Relaxed structures from a DFT study of Si(nPr)(OMe)3 adsorbed on TiN(111), with a full layer of O in the places of the next N, and H on one O in three

They can include metastable forms and reference structures, such as a clean host or a free molecule. Learned potentials proposed many of the starting structures, and made any amorphous part.

A slab (C6H23N63O45SiTi84), relaxed in r2SCAN+rVV10 with the first 84 atoms held:
222
Lattice="13.6884 0 0 -6.8442 11.8545 0 0 0 34" pbc="T T F"
O 4.563 0 5
O 1.629 0.565 5
O 12.385 1.129 5
O 9.452 1.694 5
O 6.518 2.258 5
O 3.585 2.822 5
O 0.652 3.387 5
O -2.281 3.951 5
O 8.474 4.516 5
O 5.541 5.08 5
O 2.607 5.645 5
O -0.326 6.21 5
O -3.259 6.774 5
O 7.496 7.338 5
O 4.563 7.903 5
O 1.63 8.467 5
O -1.304 9.032 5
O -4.237 9.597 5
O 6.518 10.161 5
O 3.585 10.726 5
O 0.652 11.29 5
Ti 9.126 0 5.95
Ti 6.192 0.565 5.95
Ti 3.259 1.129 5.95
Ti 0.326 1.694 5.95
Ti 11.081 2.258 5.95
Ti 8.148 2.822 5.95
Ti 5.215 3.387 5.95
Ti 2.281 3.951 5.95
Ti -0.652 4.516 5.95
Ti 10.103 5.08 5.95
Ti 7.17 5.645 5.95
Ti 4.237 6.21 5.95
Ti 1.304 6.774 5.95
Ti -1.63 7.338 5.95
Ti -4.563 7.903 5.95
Ti 6.192 8.467 5.95
Ti 3.259 9.032 5.95
Ti 0.326 9.597 5.95
Ti -2.607 10.161 5.95
Ti -5.541 10.726 5.95
Ti 5.215 11.29 5.95
N 0 0 7.17
N 10.755 0.565 7.17
N 7.822 1.129 7.17
N 4.889 1.694 7.17
N 1.956 2.258 7.17
N -0.978 2.822 7.17
N 9.777 3.387 7.17
N 6.844 3.951 7.17
N 3.911 4.516 7.17
N 0.978 5.08 7.17
N -1.956 5.645 7.17
N 8.8 6.21 7.17
N 5.867 6.774 7.17
N 2.933 7.338 7.17
N 0 7.903 7.17
N -2.933 8.467 7.17
N 7.822 9.032 7.17
N 4.889 9.597 7.17
N 1.956 10.161 7.17
N -0.978 10.726 7.17
N -3.911 11.29 7.17
Ti 4.563 0 8.389
Ti 1.629 0.565 8.389
Ti 12.385 1.129 8.389
Ti 9.452 1.694 8.389
Ti 6.518 2.258 8.389
Ti 3.585 2.822 8.389
Ti 0.652 3.387 8.389
Ti -2.281 3.951 8.389
Ti 8.474 4.516 8.389
Ti 5.541 5.08 8.389
Ti 2.607 5.645 8.389
Ti -0.326 6.21 8.389
Ti -3.259 6.774 8.389
Ti 7.496 7.338 8.389
Ti 4.563 7.903 8.389
Ti 1.63 8.467 8.389
Ti -1.304 9.032 8.389
Ti -4.237 9.597 8.389
Ti 6.518 10.161 8.389
Ti 3.585 10.726 8.389
Ti 0.652 11.29 8.389
N 9.125 0.001 9.613
N 6.199 0.564 9.612
N 3.261 1.124 9.612
N 0.325 1.695 9.613
N 11.089 2.257 9.613
N 8.15 2.818 9.611
N 5.213 3.388 9.612
N 2.288 3.952 9.613
N -0.649 4.512 9.612
N 10.103 5.082 9.612
N 7.177 5.646 9.612
N 4.239 6.205 9.612
N 1.303 6.775 9.613
N -1.622 7.339 9.613
N -4.561 7.9 9.611
N 6.191 8.469 9.613
N 3.266 9.032 9.614
N 0.329 9.592 9.613
N -2.608 10.163 9.613
N -5.535 10.726 9.612
N 5.216 11.285 9.613
Ti 10.76 0.562 10.836
Ti 4.893 1.688 10.832
Ti 1.96 2.256 10.834
Ti 9.784 3.385 10.832
Ti 6.849 3.951 10.829
Ti 0.984 5.077 10.835
Ti -1.95 5.643 10.834
Ti 8.806 6.21 10.849
Ti 5.871 6.771 10.833
Ti 2.938 7.337 10.836
Ti -2.927 8.464 10.833
Ti 7.826 9.031 10.834
Ti 1.962 10.159 10.838
Ti -0.974 10.724 10.836
Ti -3.908 11.288 10.85
Ti -6.84 11.851 10.834
Ti 7.828 1.127 10.851
Ti -0.973 2.821 10.852
Ti 3.916 4.515 10.852
Ti 0.006 7.902 10.852
Ti 4.895 9.594 10.852
N 1.643 0.554 12.067
N 12.391 1.138 12.068
N 9.446 1.686 12.065
N 6.53 2.248 12.061
N 3.59 2.831 12.067
N 0.645 3.381 12.068
N -2.268 3.942 12.066
N 8.481 4.525 12.064
N 5.533 5.075 12.064
N 2.621 5.633 12.069
N -0.319 6.22 12.069
N -3.267 6.768 12.067
N 7.51 7.328 12.066
N 4.568 7.912 12.069
N 1.622 8.461 12.069
N -1.291 9.021 12.068
N -4.231 9.606 12.067
N 6.508 10.155 12.067
N 3.595 10.718 12.073
N 0.659 11.3 12.069
N -2.288 11.849 12.068
Ti 0.392 1.638 13.247
Ti 11.007 2.231 13.247
Ti 8.165 2.886 13.244
Ti 5.279 3.333 13.241
Ti -0.633 4.594 13.25
Ti 10.168 5.025 13.245
Ti 7.098 5.615 13.245
Ti 1.371 6.719 13.249
Ti -4.544 7.981 13.248
Ti 6.258 8.412 13.247
Ti -2.543 10.107 13.246
Ti -5.618 10.696 13.248
Ti 6.132 0.54 13.255
Ti 3.281 1.206 13.251
Ti 2.207 3.922 13.255
Ti 4.256 6.285 13.253
Ti -1.706 7.311 13.252
Ti 3.184 9.004 13.254
Ti 0.346 9.673 13.251
Ti 5.231 11.368 13.252
Ti 2.334 11.808 13.264
O 10.762 0.564 14.276
O 4.898 1.692 14.267
O 1.963 2.252 14.269
O 9.783 3.385 14.265
O 6.856 3.946 14.261
O 0.984 5.077 14.27
O -1.951 5.64 14.27
O 5.878 6.767 14.268
O 2.942 7.334 14.273
O -2.927 8.465 14.271
O 7.829 9.028 14.27
O 1.962 10.157 14.273
O -0.973 10.719 14.266
O -6.838 11.851 14.27
O 7.82 1.136 14.373
O -0.971 2.819 14.382
O 3.919 4.508 14.38
O 8.804 6.206 14.381
O 0.005 7.898 14.382
O 4.895 9.591 14.384
O -3.91 11.285 14.383
H -0.951 2.819 15.344
H 3.948 4.475 15.344
H 8.804 6.215 15.343
H 0.01 7.89 15.345
H 4.901 9.581 15.346
H -3.948 11.272 15.345
H 7.799 1.275 15.356
H 4.831 0.202 16.227
H 5.954 4.364 16.303
H 9.948 1.406 16.431
H 4.623 6.431 16.794
H 9.579 3.084 16.859
H -0.506 11.496 16.94
O 7.99 1.742 16.952
C 9.386 2.041 17.117
C 5.374 0.106 17.166
C 5.58 4.542 17.315
H 4.634 3.993 17.407
H 6.267 6.597 17.389
C 5.339 6.034 17.518
O 5.52 1.401 17.735
H -2.023 11.322 17.859
H 9.697 1.846 18.145
Si 6.898 2.146 18.14
C 6.578 3.957 18.323
H 7.534 4.49 18.251
H 4.96 6.235 18.523
H 1.573 11.692 18.965
H 6.226 4.128 19.347
O 7.531 1.634 19.56
C 7.849 0.27 19.795
H 0.095 11.535 19.94
H 8.452 0.211 20.701

The free adsorbate (C6H16O3Si), relaxed in r2SCAN+rVV10:
26
C6H16O3Si
Si -0.042 -0.571 -0.323
C 2.378 2.891 -0.229
C 1.222 1.949 0.084
C 1.342 0.607 -0.649
H 2.278 3.841 0.3
H 3.333 2.445 0.057
H 2.422 3.106 -1.299
H 1.181 1.776 1.165
H 0.275 2.425 -0.184
H 1.393 0.779 -1.73
H 2.283 0.114 -0.379
C -0.668 -0.339 2.302
O -0.149 -1.1 1.226
H 0.147 0.088 2.892
H -1.255 -0.996 2.946
H -1.311 0.476 1.952
C -2.697 -0.381 -0.644
O -1.42 0.234 -0.699
H -3.455 0.401 -0.596
H -2.873 -0.985 -1.539
H -2.801 -1.023 0.238
C -0.342 -3.198 -0.961
O 0.19 -1.909 -1.219
H 0.275 -3.931 -1.481
H -0.338 -3.422 0.108
H -1.366 -3.277 -1.337

A slab (C6H23N63O45SiTi84), relaxed in rev-vdW-DF2 with the first 84 atoms held:
222
Lattice="13.7076 0 0 -6.8538 11.8711 0 0 0 34.0476" pbc="T T F"
O 4.569 0 5.007
O 1.631 0.566 5.007
O 12.402 1.131 5.007
O 9.465 1.696 5.007
O 6.527 2.261 5.007
O 3.59 2.826 5.007
O 0.653 3.392 5.007
O -2.284 3.956 5.007
O 8.486 4.522 5.007
O 5.549 5.087 5.007
O 2.611 5.653 5.007
O -0.327 6.219 5.007
O -3.264 6.784 5.007
O 7.506 7.348 5.007
O 4.569 7.914 5.007
O 1.632 8.479 5.007
O -1.306 9.045 5.007
O -4.243 9.61 5.007
O 6.527 10.175 5.007
O 3.59 10.741 5.007
O 0.653 11.306 5.007
Ti 9.139 0 5.958
Ti 6.201 0.566 5.958
Ti 3.264 1.131 5.958
Ti 0.327 1.696 5.958
Ti 11.097 2.261 5.958
Ti 8.159 2.826 5.958
Ti 5.222 3.392 5.958
Ti 2.284 3.956 5.958
Ti -0.653 4.522 5.958
Ti 10.117 5.087 5.958
Ti 7.18 5.653 5.958
Ti 4.243 6.219 5.958
Ti 1.306 6.784 5.958
Ti -1.632 7.348 5.958
Ti -4.569 7.914 5.958
Ti 6.201 8.479 5.958
Ti 3.264 9.045 5.958
Ti 0.327 9.61 5.958
Ti -2.611 10.175 5.958
Ti -5.549 10.741 5.958
Ti 5.222 11.306 5.958
N 0 0 7.18
N 10.77 0.566 7.18
N 7.833 1.131 7.18
N 4.896 1.696 7.18
N 1.959 2.261 7.18
N -0.979 2.826 7.18
N 9.791 3.392 7.18
N 6.854 3.956 7.18
N 3.917 4.522 7.18
N 0.979 5.087 7.18
N -1.959 5.653 7.18
N 8.812 6.219 7.18
N 5.875 6.784 7.18
N 2.937 7.348 7.18
N 0 7.914 7.18
N -2.937 8.479 7.18
N 7.833 9.045 7.18
N 4.896 9.61 7.18
N 1.959 10.175 7.18
N -0.979 10.741 7.18
N -3.917 11.306 7.18
Ti 4.569 0 8.401
Ti 1.631 0.566 8.401
Ti 12.402 1.131 8.401
Ti 9.465 1.696 8.401
Ti 6.527 2.261 8.401
Ti 3.59 2.826 8.401
Ti 0.653 3.392 8.401
Ti -2.284 3.956 8.401
Ti 8.486 4.522 8.401
Ti 5.549 5.087 8.401
Ti 2.611 5.653 8.401
Ti -0.327 6.219 8.401
Ti -3.264 6.784 8.401
Ti 7.506 7.348 8.401
Ti 4.569 7.914 8.401
Ti 1.632 8.479 8.401
Ti -1.306 9.045 8.401
Ti -4.243 9.61 8.401
Ti 6.527 10.175 8.401
Ti 3.59 10.741 8.401
Ti 0.653 11.306 8.401
N 9.137 0.002 9.625
N 6.206 0.566 9.626
N 3.264 1.126 9.627
N 0.327 1.695 9.626
N 11.104 2.259 9.624
N 8.159 2.821 9.624
N 5.22 3.393 9.627
N 2.293 3.956 9.627
N -0.648 4.517 9.623
N 10.115 5.089 9.623
N 7.186 5.653 9.627
N 4.247 6.214 9.627
N 1.306 6.786 9.625
N -1.625 7.351 9.624
N -4.568 7.911 9.626
N 6.201 8.48 9.628
N 3.272 9.045 9.627
N 0.329 9.608 9.624
N -2.614 10.178 9.626
N -5.542 10.741 9.629
N 5.225 11.301 9.627
Ti 4.899 1.693 10.849
Ti 9.793 3.386 10.839
Ti 6.857 3.956 10.85
Ti 0.987 5.086 10.848
Ti -1.952 5.652 10.836
Ti 2.944 7.346 10.85
Ti -2.933 8.48 10.847
Ti 1.965 10.172 10.848
Ti -0.977 10.74 10.849
Ti 10.774 0.563 10.85
Ti 7.835 1.128 10.864
Ti 1.962 2.258 10.854
Ti -0.973 2.823 10.863
Ti 3.921 4.521 10.869
Ti 8.816 6.218 10.866
Ti 5.883 6.779 10.855
Ti 0.006 7.915 10.864
Ti 7.839 9.042 10.855
Ti 4.903 9.608 10.869
Ti -3.911 11.305 10.868
Ti -6.849 11.869 10.855
N 1.638 0.56 12.092
N 12.412 1.141 12.085
N 9.457 1.688 12.076
N 6.539 2.249 12.081
N 3.596 2.837 12.086
N 0.646 3.382 12.081
N -2.273 3.945 12.063
N 8.487 4.53 12.076
N 5.547 5.083 12.089
N 2.626 5.642 12.083
N -0.319 6.23 12.073
N -3.27 6.781 12.072
N 7.523 7.336 12.09
N 4.577 7.924 12.086
N 1.625 8.474 12.08
N -1.293 9.035 12.079
N -4.237 9.617 12.088
N 6.519 10.169 12.086
N 3.604 10.729 12.082
N 0.659 11.316 12.08
N -2.296 11.865 12.084
Ti -0.635 4.588 13.247
Ti 10.174 5.034 13.238
Ti 6.124 0.535 13.264
Ti 3.281 1.209 13.27
Ti 0.381 1.652 13.295
Ti 11.033 2.237 13.258
Ti 8.184 2.899 13.258
Ti 5.29 3.338 13.266
Ti 2.208 3.933 13.27
Ti 7.118 5.628 13.289
Ti 4.262 6.295 13.27
Ti 1.369 6.73 13.261
Ti -1.703 7.315 13.256
Ti -4.551 7.981 13.283
Ti 6.269 8.425 13.269
Ti 3.188 9.016 13.269
Ti 0.344 9.687 13.263
Ti -2.547 10.116 13.267
Ti -5.623 10.714 13.271
Ti 5.239 11.385 13.27
Ti 2.349 11.817 13.262
O 10.772 0.566 14.295
O 4.904 1.692 14.298
O 1.966 2.262 14.301
O 9.797 3.388 14.289
O 6.866 3.946 14.3
O 0.976 5.089 14.295
O -1.961 5.637 14.274
O 5.881 6.779 14.303
O 2.941 7.345 14.299
O -2.921 8.468 14.301
O 7.842 9.043 14.299
O 1.964 10.173 14.297
O -0.972 10.735 14.298
O -6.85 11.868 14.304
O 7.836 1.124 14.406
O -0.993 2.853 14.399
O 3.921 4.518 14.409
O 8.85 6.207 14.405
O 0.006 7.912 14.393
O 4.9 9.606 14.409
O -3.91 11.302 14.409
H 7.809 1.09 15.378
H -1.163 3.056 15.359
H 3.913 4.511 15.382
H 9.084 6.089 15.361
H 0.021 7.924 15.367
H 4.903 9.598 15.381
H -3.911 11.3 15.382
H 8.35 3.78 16.4
H -0.601 5.85 16.383
H -1.888 7.046 16.548
H 10.314 1.973 16.65
O -1.942 3.458 16.895
O 9.67 5.314 16.911
H 11.961 1.41 17.031
C -1.334 6.264 17.097
C 8.503 4.516 17.202
H 7.633 5.186 17.234
H 1.18 7.493 17.184
C 11.208 2.177 17.257
H -0.077 8.762 17.325
Si -2.528 4.895 17.489
C 0.421 7.931 17.855
H 8.603 4.006 18.173
H 10.966 2.152 18.329
C -0.595 6.877 18.298
H 0.958 8.372 18.708
H -0.08 6.085 18.868
H -1.315 7.337 18.995
O 10.999 4.576 19.101
H 9.677 6.161 19.512
C 10.32 5.422 20.021
H -2.659 5.961 20.646
H 9.688 4.802 20.675

A slab (C6H23N63O45SiTi84), relaxed in vdW-DF2 with the first 84 atoms held:
222
Lattice="14.0279 0 0 -7.014 12.1485 0 0 0 34.8432" pbc="T T F"
O 4.676 0 5.124
O 1.669 0.579 5.124
O 12.692 1.157 5.124
O 9.686 1.736 5.124
O 6.68 2.314 5.124
O 3.674 2.892 5.124
O 0.668 3.471 5.124
O -2.338 4.049 5.124
O 8.684 4.628 5.124
O 5.678 5.206 5.124
O 2.672 5.785 5.124
O -0.334 6.364 5.124
O -3.34 6.942 5.124
O 7.682 7.52 5.124
O 4.676 8.099 5.124
O 1.67 8.677 5.124
O -1.336 9.256 5.124
O -4.342 9.835 5.124
O 6.68 10.413 5.124
O 3.674 10.992 5.124
O 0.668 11.57 5.124
Ti 9.352 0 6.098
Ti 6.346 0.579 6.098
Ti 3.34 1.157 6.098
Ti 0.334 1.736 6.098
Ti 11.356 2.314 6.098
Ti 8.35 2.892 6.098
Ti 5.344 3.471 6.098
Ti 2.338 4.049 6.098
Ti -0.668 4.628 6.098
Ti 10.354 5.206 6.098
Ti 7.348 5.785 6.098
Ti 4.342 6.364 6.098
Ti 1.336 6.942 6.098
Ti -1.67 7.52 6.098
Ti -4.676 8.099 6.098
Ti 6.346 8.677 6.098
Ti 3.34 9.256 6.098
Ti 0.334 9.835 6.098
Ti -2.672 10.413 6.098
Ti -5.678 10.992 6.098
Ti 5.344 11.57 6.098
N 0 0 7.348
N 11.022 0.579 7.348
N 8.016 1.157 7.348
N 5.01 1.736 7.348
N 2.005 2.314 7.348
N -1.002 2.892 7.348
N 10.02 3.471 7.348
N 7.014 4.049 7.348
N 4.008 4.628 7.348
N 1.002 5.206 7.348
N -2.004 5.785 7.348
N 9.018 6.364 7.348
N 6.013 6.942 7.348
N 3.006 7.52 7.348
N 0 8.099 7.348
N -3.006 8.677 7.348
N 8.016 9.256 7.348
N 5.01 9.835 7.348
N 2.005 10.413 7.348
N -1.002 10.992 7.348
N -4.008 11.57 7.348
Ti 4.676 0 8.597
Ti 1.669 0.579 8.597
Ti 12.692 1.157 8.597
Ti 9.686 1.736 8.597
Ti 6.68 2.314 8.597
Ti 3.674 2.892 8.597
Ti 0.668 3.471 8.597
Ti -2.338 4.049 8.597
Ti 8.684 4.628 8.597
Ti 5.678 5.206 8.597
Ti 2.672 5.785 8.597
Ti -0.334 6.364 8.597
Ti -3.34 6.942 8.597
Ti 7.682 7.52 8.597
Ti 4.676 8.099 8.597
Ti 1.67 8.677 8.597
Ti -1.336 9.256 8.597
Ti -4.342 9.835 8.597
Ti 6.68 10.413 8.597
Ti 3.674 10.992 8.597
Ti 0.668 11.57 8.597
N 9.35 0.002 9.849
N 6.351 0.579 9.849
N 11.364 2.313 9.848
N 8.35 2.887 9.848
N -0.664 4.622 9.847
N 10.351 5.209 9.848
N 1.336 6.945 9.849
N -1.663 7.523 9.849
N 0.336 9.831 9.849
N 3.34 1.153 9.851
N 0.334 1.736 9.851
N 5.342 3.474 9.851
N 2.346 4.049 9.852
N 7.355 5.786 9.851
N 4.346 6.358 9.852
N 9.353 8.095 9.85
N 6.345 8.679 9.852
N 3.348 9.256 9.851
N -2.675 10.416 9.85
N -5.672 10.992 9.853
N 5.347 11.564 9.851
Ti 0.005 -0.001 11.1
Ti 11.024 0.575 11.094
Ti 8.018 1.155 11.125
Ti 5.014 1.734 11.095
Ti 2.006 2.311 11.102
Ti -0.996 2.89 11.125
Ti 10.023 3.466 11.086
Ti 7.018 4.049 11.097
Ti 4.012 4.626 11.129
Ti 1.009 5.206 11.094
Ti -1.997 5.783 11.084
Ti 9.022 6.364 11.129
Ti 6.02 6.938 11.102
Ti 3.013 7.518 11.096
Ti 0.006 8.101 11.124
Ti -3.002 8.678 11.092
Ti 8.022 9.254 11.101
Ti 5.017 9.833 11.129
Ti 2.01 10.409 11.094
Ti -0.999 10.991 11.094
Ti -4.002 11.57 11.128
N -2.328 4.04 12.348
N 1.676 0.574 12.373
N 12.7 1.165 12.365
N 9.678 1.728 12.357
N 6.69 2.304 12.363
N 3.68 2.902 12.368
N 0.662 3.463 12.365
N 8.687 4.635 12.361
N 5.678 5.203 12.372
N 2.685 5.776 12.366
N -0.328 6.373 12.357
N -3.345 6.939 12.356
N 7.697 7.509 12.373
N 4.683 8.107 12.368
N 1.664 8.673 12.363
N -1.325 9.248 12.361
N -4.337 9.841 12.369
N 6.674 10.408 12.368
N 3.685 10.981 12.364
N 0.673 11.578 12.363
N -2.347 12.144 12.365
Ti 6.255 0.546 13.578
Ti 3.359 1.249 13.583
Ti 0.4 1.683 13.608
Ti 11.28 2.285 13.567
Ti 8.375 2.978 13.57
Ti 5.421 3.41 13.58
Ti 2.25 4.022 13.584
Ti -0.646 4.706 13.568
Ti 10.422 5.143 13.559
Ti 7.271 5.756 13.604
Ti 4.363 6.454 13.584
Ti 1.408 6.881 13.573
Ti -1.754 7.486 13.568
Ti -4.657 8.183 13.596
Ti 6.422 8.615 13.582
Ti 3.252 9.223 13.583
Ti 0.353 9.925 13.577
Ti -2.6 10.347 13.579
Ti -5.765 10.964 13.584
Ti 5.362 11.661 13.581
Ti 2.412 12.086 13.575
O 11.024 0.579 14.603
O 5.018 1.733 14.608
O 2.011 2.315 14.612
O 10.025 3.465 14.595
O 7.026 4.04 14.611
O 1.002 5.208 14.605
O -2 5.775 14.586
O 6.019 6.938 14.614
O 3.009 7.517 14.608
O -2.992 8.669 14.606
O 8.024 9.255 14.609
O 2.009 10.412 14.606
O -0.996 10.989 14.605
O -7.013 12.146 14.615
O 8.019 1.151 14.72
O -1.015 2.911 14.713
O 4.012 4.625 14.726
O 9.058 6.354 14.727
O 0 8.1 14.715
O 5.014 9.831 14.723
O -4.002 11.567 14.724
H 7.998 1.126 15.69
H -1.178 3.032 15.678
H 4.007 4.622 15.696
H 9.249 6.277 15.684
H 0 8.114 15.686
H 5.017 9.822 15.693
H -4.001 11.563 15.694
H -1.352 6.395 16.732
H 8.584 3.82 16.825
H 1.306 7.031 16.972
H 10.409 1.876 17.136
H 12.06 1.24 17.198
O 11.945 3.303 17.302
H 0.418 4.748 17.409
O 9.965 5.288 17.406
C 11.385 1.986 17.613
C 8.71 4.563 17.613
H 7.897 5.286 17.553
C -1.296 6.039 17.764
Si -2.603 4.725 18.005
C 1.197 6.675 18
C 0.143 5.554 18.095
H 2.181 6.318 18.316
H -1.559 6.893 18.404
H 8.695 4.081 18.594
H 0.931 7.525 18.636
H 11.302 1.861 18.692
H 0.164 5.128 19.105
O 11.205 4.309 19.604
H 9.859 5.766 20.318
C 10.769 5.24 20.622
H -2.477 5.975 20.834
H 10.565 4.668 21.526
